Relaxed surfaces of SrAl2Te4 (I422)

Miller indices refer to the conventional cell with roughly a = 8.2 Å, c = 6.7 Å. A slab's termination, or an adsorbate's site, needn't be the most stable one. Unless it was free, the lattice is the bulk crystal's, which may come from another functional.

A (100) slab (8 Al, 4 Sr and 16 Te atoms), relaxed in r2SCAN:
28
Lattice="6.7152 0 0 0 8.4021 0 0 0 30.8716" pbc="T T F"
Te 5.102 2.676 7.634
Te 1.613 5.726 7.634
Al 3.358 4.201 8.911
Al 0 4.201 9.031
Sr 0 0 9.358
Te 1.723 2.772 10.444
Te 4.992 5.63 10.444
Te 5.041 1.446 11.944
Te 1.675 6.956 11.944
Sr 3.358 4.201 13.272
Al 0 0 13.38
Al 3.358 0 13.365
Te 1.683 1.449 14.783
Te 5.032 6.953 14.783
Te 5.041 2.752 16.089
Te 1.674 5.65 16.089
Al 0 4.201 17.507
Al 3.358 4.201 17.492
Sr 0 0 17.6
Te 1.683 2.755 18.928
Te 5.032 5.647 18.928
Te 5.081 1.429 20.428
Te 1.634 6.973 20.428
Sr 3.358 4.201 21.514
Al 3.358 0 21.841
Al 0 0 21.961
Te 1.745 1.525 23.237
Te 4.97 6.877 23.237
